Relaxed crystal structures

Ti5Mn8 (Cm), relaxed in r2SCAN:
{"group": "Cm", "cell": {"a": 8.341, "b": 5.025, "c": 9.441, "beta": 107.46}, "sites": [["Ti", "2a", 0, 0, 0], ["Ti", "2a", 0.114, 0, 0.3103], ["Ti", "2a", 0.29, 0, 0.8738], ["Ti", "2a", 0.624, 0, 0.8707], ["Ti", "2a", 0.8175, 0, 0.4124], ["Mn", "2a", 0.3558, 0, 0.597], ["Mn", "2a", 0.4697, 0, 0.3686], ["Mn", "2a", 0.5483, 0, 0.1404], ["Mn", "2a", 0.9046, 0, 0.7212], ["Mn", "4b", 0.1093, 0.2477, 0.5918], ["Mn", "4b", 0.2934, 0.2518, 0.1366]]}
